Relaxed point defects in BaIn2Se4 (Pnma)

Each is one defect in a periodic cell, named by the atoms that it adds and removes. Nearby atoms may have rearranged, and its site needn't be the most stable one. Unless it was free, the lattice is the bulk crystal's, which may come from another functional.

Ba in place of one In atom (Ba13In23Se48, charge -1), loosely relaxed in r2SCAN+rVV10:
84
Lattice="0 -12.3266 0 -12.4575 0 0 0 0 -14.6137" pbc="T T T"
Se -4.662 -7.196 -14.312
Se -4.662 -3.072 -14.313
Se -4.687 -11.298 -14.218
Se -1.061 -11.296 -13.499
Se -1.077 -7.206 -13.484
Se -1.071 -3.069 -13.484
In -7.126 -7.193 -13.195
In -7.126 -3.081 -13.193
In -7.173 -11.297 -13.146
In -11.651 -9.238 -13.064
In -11.648 -1.033 -13.064
In -11.668 -5.141 -13.021
Se -9.888 -11.301 -12.387
Se -9.895 -7.187 -12.398
Se -9.894 -3.092 -12.399
Ba -3.246 -9.248 -12.166
Ba -3.27 -5.136 -12.213
Ba -3.239 -1.023 -12.169
Se -6.562 -9.157 -11.515
Se -6.555 -1.114 -11.517
Se -6.557 -5.138 -11.442
Se -0.314 -9.248 -10.462
Se -0.356 -5.137 -10.477
Se -0.31 -1.026 -10.465
Ba -9.473 -9.23 -9.796
Ba -9.482 -5.139 -9.763
Ba -9.469 -1.045 -9.798
Se -3.639 -7.167 -9.59
Se -3.637 -3.109 -9.591
Se -3.567 -11.301 -9.537
Se -7.107 -11.298 -9.053
In -5.349 -9.194 -8.879
In -5.452 -5.137 -8.866
In -5.349 -1.081 -8.886
In -0.879 -11.301 -8.742
In -0.949 -7.188 -8.745
In -0.948 -3.081 -8.745
Se -7.309 -7.196 -8.408
Se -7.309 -3.081 -8.408
Se -10.934 -7.183 -7.65
Se -10.931 -3.093 -7.654
Se -10.782 -11.302 -7.571
Se -1.466 -9.26 -6.952
Se -1.51 -5.135 -6.963
Se -1.467 -1.014 -6.952
Se -5.102 -9.1 -6.255
Se -5.1 -1.18 -6.26
Se -5.188 -5.137 -6.21
Ba -7.408 -11.304 -6.04
In -11.491 -9.197 -5.783
In -11.472 -5.138 -5.833
In -11.491 -1.082 -5.786
In -7.055 -7.175 -5.724
In -7.052 -3.102 -5.725
Se -8.791 -5.137 -5.018
Ba -3.048 -11.3 -4.906
Ba -2.974 -7.168 -4.86
Ba -2.973 -3.104 -4.857
Se -8.985 -8.96 -4.812
Se -8.983 -1.319 -4.811
Se -12.152 -11.302 -4.126
Se -12.181 -7.141 -4.098
Se -12.181 -3.131 -4.099
Se -5.9 -7.196 -3.153
Se -5.901 -3.076 -3.151
Se -5.853 -11.301 -3.126
Ba -9.22 -11.302 -2.42
Se -2.574 -9.251 -2.257
Ba -9.251 -7.122 -2.308
Ba -9.25 -3.15 -2.304
Se -2.574 -1.015 -2.255
Se -2.581 -5.132 -2.228
In -0.825 -11.3 -1.559
In -5.275 -9.286 -1.459
In -0.848 -7.204 -1.537
In -5.245 -5.138 -1.485
In -0.847 -3.063 -1.536
In -5.276 -0.986 -1.456
Se -11.416 -9.245 -1.105
Se -11.467 -5.136 -1.057
Se -11.414 -1.028 -1.104
Se -7.756 -9.255 -0.357
Se -7.704 -5.14 -0.295
Se -7.755 -1.017 -0.349

In in place of one Se atom (Ba12In25Se47, charge +1), loosely relaxed in r2SCAN+rVV10:
84
Lattice="0 -12.3266 0 -12.4575 0 0 0 0 -14.6137" pbc="T T T"
Se -4.683 -11.3 -14.253
Se -4.712 -7.169 -14.258
Se -4.708 -3.102 -14.242
Se -1.035 -11.302 -13.494
Se -1.042 -7.199 -13.44
Se -1.043 -3.082 -13.437
In -7.169 -11.3 -13.2
In -7.192 -7.183 -13.179
In -7.191 -3.098 -13.172
In -11.635 -9.255 -13.093
In -11.635 -1.026 -13.088
In -11.639 -5.143 -13.04
Se -9.872 -11.305 -12.422
Se -9.887 -7.198 -12.376
Se -9.884 -3.089 -12.375
Ba -3.251 -9.241 -12.2
Ba -3.26 -5.141 -12.166
Ba -3.242 -1.032 -12.195
Se -6.568 -9.243 -11.463
Se -6.559 -1.032 -11.462
Se -6.593 -5.146 -11.445
Se -0.348 -5.137 -10.456
Se -0.303 -9.305 -10.423
Se -0.281 -0.965 -10.417
Ba -9.454 -9.232 -9.854
Ba -9.438 -1.044 -9.857
Ba -9.506 -5.137 -9.748
Se -3.801 -11.3 -9.622
Se -3.651 -7.199 -9.567
Se -3.646 -3.079 -9.568
In -1.26 -11.297 -8.88
In -5.466 -9.158 -8.894
In -5.416 -5.141 -8.882
In -5.461 -1.117 -8.896
In -0.958 -7.196 -8.762
In -0.95 -3.071 -8.762
Se -7.362 -11.298 -8.389
Se -7.306 -7.168 -8.413
Se -7.3 -3.109 -8.42
Se -10.929 -7.263 -7.675
Se -10.924 -3.02 -7.671
Se -1.512 -9.326 -6.982
Se -1.482 -5.135 -6.959
Se -1.509 -0.937 -6.984
In -9.897 -11.303 -6.935
Se -5.072 -9.207 -6.253
Se -5.064 -1.072 -6.261
Se -5.119 -5.141 -6.229
In -11.424 -5.138 -5.95
In -6.976 -7.169 -5.76
In -6.971 -3.099 -5.761
In -6.722 -11.304 -5.675
In -11.661 -9.071 -5.659
In -11.659 -1.197 -5.658
Se -8.81 -9.319 -5.157
Se -8.797 -0.94 -5.168
Se -8.782 -5.133 -5.093
Ba -2.956 -11.299 -4.774
Ba -2.964 -7.181 -4.828
Ba -2.947 -3.091 -4.843
Se -12.135 -11.295 -4.103
Se -12.156 -7.067 -4.086
Se -12.14 -3.202 -4.079
Se -5.921 -7.197 -3.189
Se -5.885 -3.053 -3.189
Se -5.855 -11.293 -3.105
Ba -9.215 -7.188 -2.466
Ba -9.197 -3.085 -2.462
Ba -9.195 -11.303 -2.425
Se -2.576 -9.209 -2.2
Se -2.599 -5.126 -2.197
Se -2.561 -1.057 -2.203
In -0.797 -11.3 -1.544
In -0.845 -7.175 -1.48
In -5.288 -5.124 -1.467
In -0.833 -3.09 -1.476
In -5.245 -9.209 -1.422
In -5.234 -1.052 -1.413
Se -11.393 -9.207 -1.123
Se -11.405 -5.133 -1.07
Se -11.382 -1.07 -1.118
Se -7.748 -9.235 -0.361
Se -7.766 -5.136 -0.367
Se -7.741 -1.041 -0.355

In in place of one Se atom (Ba12In25Se47, charge +3), loosely relaxed in r2SCAN+rVV10:
84
Lattice="0 -12.3266 0 -12.4575 0 0 0 0 -14.6137" pbc="T T T"
Se -4.69 -11.299 -14.293
Se -4.698 -7.176 -14.286
Se -4.697 -3.097 -14.285
Se -1.045 -11.301 -13.458
Se -1.042 -7.207 -13.435
Se -1.039 -3.067 -13.435
In -7.169 -11.301 -13.196
In -7.178 -7.174 -13.174
In -7.175 -3.103 -13.175
In -11.637 -9.256 -13.099
In -11.64 -5.14 -13.05
In -11.632 -1.018 -13.1
Se -9.874 -11.302 -12.417
Se -9.89 -7.194 -12.398
Se -9.885 -3.084 -12.4
Ba -3.258 -9.239 -12.198
Ba -3.256 -5.137 -12.173
Ba -3.257 -1.035 -12.197
Se -6.559 -9.245 -11.456
Se -6.556 -1.032 -11.458
Se -6.583 -5.139 -11.444
Se -0.323 -5.135 -10.46
Se -0.302 -9.298 -10.42
Se -0.293 -0.972 -10.42
Ba -9.462 -9.207 -9.874
Ba -9.455 -1.067 -9.876
Ba -9.5 -5.134 -9.761
Se -3.831 -11.298 -9.612
Se -3.639 -7.188 -9.556
Se -3.638 -3.08 -9.555
In -1.269 -11.297 -8.905
In -5.461 -9.129 -8.917
In -5.409 -5.135 -8.885
In -5.461 -1.135 -8.916
In -0.945 -7.192 -8.771
In -0.942 -3.072 -8.773
Se -7.307 -7.169 -8.412
Se -7.301 -3.102 -8.408
Se -7.401 -11.3 -8.343
Se -10.919 -7.27 -7.635
Se -10.919 -3 -7.631
Se -1.473 -9.329 -6.989
Se -1.46 -5.134 -6.968
Se -1.469 -0.935 -6.988
In -9.845 -11.3 -6.885
Se -5.121 -9.225 -6.266
Se -5.116 -1.053 -6.264
Se -5.123 -5.136 -6.229
In -11.418 -5.136 -5.939
In -6.986 -7.156 -5.764
In -6.982 -3.121 -5.758
In -6.733 -11.306 -5.668
In -11.665 -9.024 -5.644
In -11.66 -1.242 -5.642
Se -8.806 -9.298 -5.11
Se -8.78 -5.138 -5.058
Se -8.799 -0.977 -5.106
Ba -2.961 -7.179 -4.86
Ba -2.951 -3.093 -4.86
Ba -2.954 -11.298 -4.813
Se -12.042 -11.296 -4.197
Se -12.14 -7.052 -4.068
Se -12.133 -3.215 -4.065
Se -5.902 -7.214 -3.195
Se -5.893 -3.06 -3.194
Se -5.867 -11.3 -3.133
Ba -9.183 -11.299 -2.39
Ba -9.215 -7.186 -2.42
Ba -9.208 -3.089 -2.413
Se -2.549 -9.236 -2.237
Se -2.593 -5.137 -2.221
Se -2.546 -1.03 -2.236
In -0.835 -11.299 -1.487
In -0.861 -7.179 -1.462
In -5.291 -5.139 -1.477
In -0.858 -3.093 -1.462
In -5.253 -9.215 -1.423
In -5.252 -1.057 -1.423
Se -11.433 -9.248 -1.151
Se -11.431 -1.023 -1.15
Se -11.428 -5.136 -1.086
Se -7.757 -5.141 -0.356
Se -7.742 -9.233 -0.337
Se -7.741 -1.042 -0.337

In in place of one Se atom (Ba12In25Se47, charge +5), relaxed in r2SCAN+rVV10:
84
Lattice="0 -12.3266 0 -12.4575 0 0 0 0 -14.6137" pbc="T T T"
Se -4.797 -7.201 -14.19
Se -4.799 -3.075 -14.195
Se -4.973 -11.301 -13.916
In -7.761 -11.304 -13.766
Se -1.043 -7.151 -13.484
Se -1.041 -3.126 -13.486
Se -1.08 -11.302 -13.435
In -7.316 -7.039 -13.24
In -7.317 -3.24 -13.244
In -11.689 -9.215 -13.056
In -11.625 -5.141 -13.058
In -11.687 -1.06 -13.057
Se -9.876 -11.305 -12.253
Se -9.888 -7.21 -12.342
Se -9.886 -3.073 -12.343
Ba -3.268 -5.138 -12.199
Ba -3.128 -1.136 -12.15
Ba -3.128 -9.14 -12.149
In -5.819 -11.304 -11.392
Se -6.613 -5.14 -11.415
Se -6.637 -8.965 -11.123
Se -6.631 -1.318 -11.123
Se -0.302 -9.24 -10.454
Se -0.341 -5.141 -10.453
Se -0.3 -1.041 -10.453
Ba -9.55 -9.174 -9.656
Ba -9.523 -5.138 -9.709
Ba -9.545 -1.108 -9.661
Se -3.988 -11.303 -9.53
Se -3.549 -7.071 -9.512
Se -3.547 -3.207 -9.512
In -5.445 -5.137 -8.782
In -0.606 -11.303 -8.732
In -5.256 -8.851 -8.743
In -0.85 -7.156 -8.678
In -0.848 -3.123 -8.68
In -5.249 -1.42 -8.74
Se -7.329 -7.128 -8.298
Se -7.327 -3.145 -8.297
Se -10.675 -11.306 -7.548
Se -10.888 -7.194 -7.535
Se -10.887 -3.084 -7.533
Se -1.537 -9.322 -7.059
Se -1.535 -0.954 -7.06
Se -1.523 -5.14 -6.91
Se -5.289 -9.37 -6.205
Se -5.286 -0.907 -6.201
Se -5.147 -5.141 -6.14
In -11.56 -9.253 -5.811
In -11.55 -5.142 -5.764
In -11.56 -1.027 -5.809
In -7.064 -7.143 -5.669
In -7.062 -3.137 -5.668
In -7.026 -11.304 -5.357
Se -8.786 -9.258 -5.082
Se -8.786 -1.02 -5.077
Se -8.837 -5.138 -5.028
Ba -3 -7.235 -4.868
Ba -2.996 -3.041 -4.87
Ba -2.949 -11.301 -4.826
Se -12.165 -11.3 -4.134
Se -12.203 -7.225 -4.113
Se -12.201 -3.054 -4.114
Se -5.903 -7.168 -3.168
Se -5.902 -3.113 -3.168
Se -5.811 -11.3 -2.955
Ba -9.326 -11.302 -2.509
Ba -9.316 -7.184 -2.511
Ba -9.316 -3.095 -2.512
Se -2.596 -9.257 -2.157
Se -2.602 -5.136 -2.238
Se -2.597 -1.013 -2.157
In -0.829 -11.301 -1.47
In -5.225 -9.108 -1.456
In -0.838 -7.176 -1.529
In -5.237 -5.142 -1.457
In -0.839 -3.099 -1.53
In -5.227 -1.171 -1.463
Se -11.437 -9.27 -1.078
Se -11.434 -5.138 -1.105
Se -11.437 -1.009 -1.079
Se -7.777 -9.121 -0.464
Se -7.785 -5.141 -0.473
Se -7.78 -1.16 -0.465

In in place of one Se atom (Ba12In25Se47, charge -1), loosely relaxed in r2SCAN+rVV10:
84
Lattice="0 -12.3266 0 -12.4575 0 0 0 0 -14.6137" pbc="T T T"
Se -4.738 -7.19 -14.27
Se -4.749 -3.057 -14.268
Se -4.761 -11.296 -14.215
Se -1.156 -11.306 -13.548
Se -1.002 -7.217 -13.508
Se -1.016 -3.074 -13.513
In -7.239 -7.133 -13.192
In -7.238 -3.115 -13.171
In -11.602 -9.281 -13.124
In -11.633 -1.043 -13.115
In -11.6 -5.147 -13.05
In -9.666 -11.364 -12.87
In -6.935 -11.254 -12.709
Se -9.833 -7.109 -12.325
Se -9.833 -3.193 -12.305
Ba -3.199 -9.225 -12.17
Ba -3.225 -5.141 -12.183
Ba -3.208 -1.047 -12.165
Se -6.52 -5.131 -11.44
Se -6.416 -9.046 -11.333
Se -6.437 -1.183 -11.339
Se -0.321 -5.141 -10.475
Se -0.335 -9.253 -10.448
Se -0.343 -1.036 -10.441
Ba -9.447 -9.228 -9.817
Ba -9.461 -1.068 -9.789
Ba -9.453 -5.149 -9.714
Se -3.653 -11.299 -9.553
Se -3.619 -7.169 -9.524
Se -3.623 -3.11 -9.527
In -5.404 -5.141 -8.854
In -0.961 -11.302 -8.765
In -5.356 -9.229 -8.811
In -0.944 -7.206 -8.758
In -0.952 -3.078 -8.757
In -5.367 -1.049 -8.825
Se -7.273 -11.296 -8.449
Se -7.277 -7.196 -8.372
Se -7.279 -3.091 -8.373
Se -10.916 -11.301 -7.704
Se -10.919 -7.224 -7.662
Se -10.922 -3.074 -7.659
Se -1.51 -5.144 -6.968
Se -1.537 -9.256 -6.937
Se -1.537 -1.023 -6.941
Se -5.179 -9.265 -6.168
Se -5.161 -5.137 -6.182
Se -5.18 -1.01 -6.18
In -11.513 -9.264 -5.873
In -11.503 -5.146 -5.87
In -11.512 -1.02 -5.874
In -7.076 -11.303 -5.783
In -7.047 -7.179 -5.728
In -7.044 -3.097 -5.731
Se -8.798 -9.247 -5.07
Se -8.803 -5.138 -5.055
Se -8.8 -1.029 -5.076
Ba -2.979 -7.193 -4.868
Ba -2.983 -3.08 -4.869
Ba -2.982 -11.303 -4.846
Se -12.114 -11.303 -4.186
Se -12.126 -7.178 -4.171
Se -12.136 -3.102 -4.178
Se -5.91 -11.298 -3.152
Se -5.901 -7.187 -3.165
Se -5.914 -3.069 -3.16
Ba -9.215 -11.297 -2.482
Ba -9.245 -3.077 -2.454
Ba -9.24 -7.189 -2.447
Se -2.635 -9.233 -2.245
Se -2.583 -5.131 -2.239
Se -2.644 -1.032 -2.245
In -0.882 -11.304 -1.557
In -0.821 -7.2 -1.572
In -0.826 -3.068 -1.583
In -5.277 -5.13 -1.452
In -5.367 -9.247 -1.423
In -5.386 -1.006 -1.412
Se -11.476 -9.246 -1.266
Se -11.481 -1.034 -1.267
Se -11.412 -5.134 -1.113
Se -7.766 -5.124 -0.389
Se -7.85 -9.229 -0.308
Se -7.892 -1.023 -0.282

In in place of one Se atom (Ba12In25Se47, charge -3), loosely relaxed in r2SCAN+rVV10:
84
Lattice="0 -12.3266 0 -12.4575 0 0 0 0 -14.6137" pbc="T T T"
Se -4.719 -11.3 -14.277
Se -4.707 -7.23 -14.278
Se -4.698 -3.047 -14.279
Se -1.114 -11.295 -13.521
Se -1.119 -7.208 -13.514
Se -1.111 -3.062 -13.513
In -7.248 -11.309 -13.253
In -7.215 -7.244 -13.23
In -7.206 -3.052 -13.231
In -11.687 -9.244 -13.073
In -11.678 -1.021 -13.072
In -11.704 -5.134 -13.04
Se -9.945 -11.3 -12.415
Se -9.924 -7.17 -12.442
Se -9.917 -3.098 -12.445
Ba -3.296 -5.137 -12.206
Ba -3.311 -9.272 -12.098
Ba -3.293 -1.006 -12.105
Se -6.703 -9.25 -11.56
Se -6.674 -1.056 -11.584
Se -6.568 -5.145 -11.478
Se -0.312 -9.197 -10.511
Se -0.362 -5.138 -10.488
Se -0.291 -1.079 -10.513
Ba -9.528 -9.178 -9.82
Ba -9.474 -5.138 -9.801
Ba -9.513 -1.095 -9.82
Se -3.642 -7.148 -9.558
Se -3.645 -3.123 -9.557
Se -3.334 -11.312 -9.488
In -7.055 -11.279 -9.045
In -5.513 -5.142 -8.869
In -0.815 -11.304 -8.78
In -5.256 -9.167 -8.684
In -0.96 -7.19 -8.745
In -0.961 -3.083 -8.75
In -5.271 -1.103 -8.717
Se -7.342 -7.126 -8.385
Se -7.337 -3.141 -8.396
Se -10.813 -11.298 -7.662
Se -10.93 -7.152 -7.669
Se -10.932 -3.119 -7.67
Se -1.501 -5.135 -6.952
Se -1.427 -9.214 -6.914
Se -1.426 -1.055 -6.916
Se -5.152 -5.134 -6.202
In -7.108 -11.29 -6.071
Se -5.064 -9.071 -6.018
Se -5.076 -1.19 -6.043
In -11.427 -9.207 -5.827
In -11.466 -5.137 -5.847
In -7.015 -3.098 -5.752
In -11.427 -1.065 -5.828
In -7.015 -7.169 -5.74
Se -8.847 -9.119 -4.979
Se -8.78 -5.132 -5.019
Se -8.844 -1.145 -4.991
Ba -3.008 -11.299 -4.935
Ba -2.927 -7.133 -4.82
Ba -2.932 -3.129 -4.83
Se -12.132 -11.298 -4.16
Se -12.114 -7.156 -4.108
Se -12.114 -3.113 -4.112
Se -5.874 -11.304 -3.235
Se -5.876 -7.14 -3.131
Se -5.869 -3.13 -3.135
Ba -9.211 -11.302 -2.563
Ba -9.228 -7.159 -2.419
Ba -9.221 -3.112 -2.432
Se -2.564 -9.25 -2.267
Se -2.564 -1.014 -2.268
Se -2.569 -5.127 -2.183
In -0.817 -11.299 -1.572
In -5.297 -9.287 -1.523
In -0.821 -7.196 -1.547
In -0.819 -3.066 -1.548
In -5.294 -0.991 -1.516
In -5.272 -5.138 -1.409
Se -11.414 -9.25 -1.119
Se -11.431 -5.133 -1.076
Se -11.41 -1.022 -1.116
Se -7.798 -9.274 -0.491
Se -7.796 -1.012 -0.49
Se -7.761 -5.137 -0.338

In in place of one Se atom (Ba12In25Se47, charge +2, atomic moments summing to 0.6 μB), loosely relaxed in r2SCAN+rVV10:
84
Lattice="0 -12.3266 0 -12.4575 0 0 0 0 -14.6137" pbc="T T T"
Se -4.688 -11.299 -14.269
Se -4.707 -7.173 -14.273
Se -4.707 -3.099 -14.265
Se -1.035 -11.301 -13.488
Se -1.038 -7.204 -13.438
Se -1.038 -3.073 -13.436
In -7.171 -11.3 -13.199
In -7.186 -7.178 -13.177
In -7.187 -3.098 -13.173
In -11.634 -9.258 -13.094
In -11.634 -1.021 -13.091
In -11.639 -5.142 -13.043
Se -9.874 -11.304 -12.416
Se -9.89 -7.196 -12.384
Se -9.886 -3.087 -12.383
Ba -3.251 -9.242 -12.201
Ba -3.256 -5.139 -12.172
Ba -3.246 -1.032 -12.198
Se -6.563 -9.245 -11.459
Se -6.556 -1.031 -11.459
Se -6.589 -5.142 -11.446
Se -0.335 -5.137 -10.459
Se -0.303 -9.302 -10.417
Se -0.287 -0.968 -10.415
Ba -9.458 -9.219 -9.863
Ba -9.446 -1.057 -9.866
Ba -9.503 -5.136 -9.753
Se -3.82 -11.299 -9.618
Se -3.648 -7.195 -9.562
Se -3.644 -3.079 -9.564
In -1.267 -11.296 -8.89
In -5.468 -9.148 -8.904
In -5.413 -5.14 -8.884
In -5.464 -1.126 -8.906
In -0.955 -7.192 -8.766
In -0.95 -3.074 -8.77
Se -7.385 -11.299 -8.369
Se -7.307 -7.169 -8.413
Se -7.302 -3.107 -8.416
Se -10.928 -7.265 -7.657
Se -10.927 -3.01 -7.652
Se -1.488 -9.328 -6.984
Se -1.474 -5.134 -6.963
Se -1.485 -0.937 -6.987
In -9.868 -11.302 -6.903
Se -5.098 -9.216 -6.259
Se -5.09 -1.066 -6.262
Se -5.121 -5.139 -6.23
In -11.422 -5.137 -5.948
In -6.979 -7.161 -5.763
In -6.975 -3.112 -5.763
In -6.726 -11.307 -5.671
In -11.659 -9.042 -5.645
In -11.659 -1.225 -5.643
Se -8.811 -9.307 -5.134
Se -8.78 -5.134 -5.08
Se -8.801 -0.959 -5.138
Ba -2.956 -11.3 -4.793
Ba -2.963 -7.18 -4.841
Ba -2.949 -3.092 -4.849
Se -12.094 -11.295 -4.148
Se -12.151 -7.054 -4.076
Se -12.137 -3.216 -4.068
Se -5.913 -7.207 -3.194
Se -5.891 -3.054 -3.192
Se -5.86 -11.295 -3.118
Ba -9.189 -11.301 -2.408
Ba -9.215 -7.186 -2.444
Ba -9.203 -3.086 -2.439
Se -2.561 -9.222 -2.22
Se -2.596 -5.13 -2.207
Se -2.553 -1.044 -2.22
In -0.805 -11.301 -1.531
In -0.851 -7.177 -1.471
In -5.288 -5.13 -1.474
In -0.844 -3.09 -1.469
In -5.245 -9.213 -1.423
In -5.239 -1.052 -1.418
Se -11.411 -9.227 -1.135
Se -11.417 -5.133 -1.076
Se -11.403 -1.049 -1.13
Se -7.76 -5.137 -0.361
Se -7.742 -9.234 -0.35
Se -7.739 -1.041 -0.347

In in place of one Se atom (Ba12In25Se47, charge -2, atomic moments summing to 0.6 μB), loosely relaxed in r2SCAN+rVV10:
84
Lattice="0 -12.3266 0 -12.4575 0 0 0 0 -14.6137" pbc="T T T"
Se -4.724 -11.295 -14.293
Se -4.711 -7.225 -14.291
Se -4.709 -3.038 -14.283
Se -1.104 -11.298 -13.514
Se -1.11 -7.205 -13.51
Se -1.104 -3.057 -13.508
In -7.232 -11.303 -13.245
In -7.215 -7.232 -13.224
In -7.213 -3.038 -13.226
In -11.68 -9.248 -13.078
In -11.698 -5.135 -13.05
In -11.674 -1.017 -13.076
Se -9.928 -11.297 -12.395
Se -9.928 -7.181 -12.421
Se -9.923 -3.089 -12.422
Ba -3.298 -5.131 -12.24
Ba -3.289 -9.26 -12.139
Ba -3.295 -0.997 -12.123
Se -6.677 -1.035 -11.564
Se -6.675 -9.224 -11.548
Se -6.564 -5.128 -11.473
Se -0.297 -9.205 -10.506
Se -0.369 -5.135 -10.493
Se -0.297 -1.063 -10.503
Ba -9.494 -9.2 -9.8
Ba -9.477 -5.14 -9.806
Ba -9.496 -1.078 -9.8
Se -3.626 -7.13 -9.583
Se -3.63 -3.129 -9.574
Se -3.393 -11.272 -9.532
In -6.868 -11.3 -8.929
In -5.509 -5.132 -8.882
In -0.846 -11.296 -8.781
In -0.922 -7.19 -8.751
In -0.938 -3.083 -8.753
In -5.234 -9.063 -8.72
In -5.252 -1.204 -8.683
Se -7.327 -7.142 -8.405
Se -7.341 -3.149 -8.384
Se -10.815 -11.301 -7.667
Se -10.907 -7.158 -7.666
Se -10.923 -3.116 -7.668
Se -1.493 -5.141 -6.962
Se -1.431 -9.223 -6.937
Se -1.439 -1.045 -6.942
Se -5.154 -5.142 -6.217
Se -5.102 -9.098 -6.069
In -7.179 -11.317 -6.001
Se -5.102 -1.189 -6.025
In -11.434 -9.216 -5.827
In -11.471 -5.14 -5.839
In -11.44 -1.06 -5.832
In -7.027 -7.171 -5.745
In -7.023 -3.114 -5.732
Se -8.848 -9.137 -4.979
Se -8.784 -5.142 -5.018
Se -8.852 -1.144 -4.979
Ba -3.016 -11.3 -4.937
Ba -2.942 -7.155 -4.838
Ba -2.935 -3.129 -4.839
Se -12.139 -11.299 -4.167
Se -12.119 -7.166 -4.113
Se -12.116 -3.108 -4.118
Se -5.89 -11.301 -3.239
Se -5.887 -7.148 -3.149
Se -5.878 -3.136 -3.139
Ba -9.225 -11.304 -2.535
Ba -9.231 -7.166 -2.408
Ba -9.225 -3.112 -2.416
Se -2.574 -9.255 -2.273
Se -2.573 -1.009 -2.276
Se -2.573 -5.132 -2.197
In -0.825 -11.299 -1.569
In -5.31 -9.281 -1.525
In -0.829 -7.198 -1.549
In -0.83 -3.064 -1.549
In -5.303 -0.994 -1.523
In -5.28 -5.141 -1.416
Se -11.419 -9.253 -1.124
Se -11.439 -5.131 -1.087
Se -11.416 -1.022 -1.12
Se -7.801 -9.276 -0.464
Se -7.797 -1.009 -0.475
Se -7.765 -5.136 -0.33

In in place of one Ba atom (Ba11In25Se48, charge +1), relaxed in r2SCAN+rVV10:
84
Lattice="0 -12.3266 0 -12.4575 0 0 0 0 -14.6137" pbc="T T T"
Se -4.701 -7.186 -14.29
Se -4.701 -3.083 -14.291
Se -4.719 -11.298 -14.236
Se -1.05 -11.3 -13.518
Se -1.047 -7.172 -13.479
Se -1.048 -3.098 -13.48
In -7.209 -11.3 -13.169
In -7.176 -7.162 -13.173
In -7.174 -3.112 -13.172
In -11.636 -9.25 -13.111
In -11.633 -5.135 -13.097
In -11.635 -1.019 -13.112
Se -9.889 -11.301 -12.352
Se -9.884 -7.178 -12.383
Se -9.883 -3.098 -12.38
Ba -3.24 -9.234 -12.202
Ba -3.283 -5.135 -12.191
Ba -3.24 -1.037 -12.203
Se -6.566 -9.229 -11.446
Se -6.602 -5.14 -11.396
Se -6.563 -1.045 -11.447
Se -0.325 -9.209 -10.513
Se -0.379 -5.138 -10.457
Se -0.325 -1.07 -10.516
Ba -9.474 -9.217 -9.767
Ba -9.473 -1.057 -9.768
Ba -9.537 -5.137 -9.715
Se -3.696 -7.202 -9.553
Se -3.697 -3.071 -9.553
Se -3.665 -11.299 -9.494
In -0.6 -11.303 -8.909
In -5.537 -9.199 -8.908
In -5.534 -1.072 -8.909
In -1.024 -7.163 -8.768
In -5.43 -5.136 -8.817
In -1.021 -3.112 -8.772
Se -7.305 -11.3 -8.415
Se -7.322 -7.173 -8.319
Se -7.321 -3.099 -8.319
Se -10.756 -11.3 -7.615
Se -11.026 -7.226 -7.625
Se -11.025 -3.05 -7.627
Se -1.462 -9.376 -6.976
Se -1.462 -0.894 -6.978
Se -1.61 -5.136 -6.941
In -3.321 -11.3 -6.788
Se -5.079 -9.38 -6.249
Se -5.15 -5.138 -6.153
Se -5.08 -0.898 -6.249
In -11.431 -9.272 -5.768
In -11.618 -5.136 -5.832
In -11.431 -1 -5.769
In -7.042 -11.302 -5.722
In -7.111 -7.07 -5.664
In -7.11 -3.204 -5.664
Se -8.726 -9.218 -5.031
Se -8.892 -5.136 -5.014
Se -8.727 -1.053 -5.031
Ba -2.964 -7.34 -4.839
Ba -2.962 -2.934 -4.842
Se -11.996 -11.298 -4.124
Se -12.131 -7.204 -4.132
Se -12.128 -3.063 -4.134
Se -5.83 -11.297 -3.184
Se -5.906 -7.205 -3.193
Se -5.902 -3.064 -3.196
Ba -9.145 -11.297 -2.391
Ba -9.24 -7.195 -2.379
Ba -9.239 -3.073 -2.38
Se -2.583 -5.131 -2.308
Se -2.567 -9.25 -2.225
Se -2.567 -1.011 -2.232
In -0.88 -11.297 -1.62
In -5.245 -9.284 -1.471
In -0.878 -7.217 -1.529
In -5.231 -5.136 -1.489
In -0.88 -3.044 -1.528
In -5.245 -0.988 -1.473
Se -11.417 -9.255 -1.131
Se -11.46 -5.134 -1.138
Se -11.415 -1.011 -1.132
Se -7.724 -5.135 -0.366
Se -7.731 -9.232 -0.319
Se -7.731 -1.042 -0.318
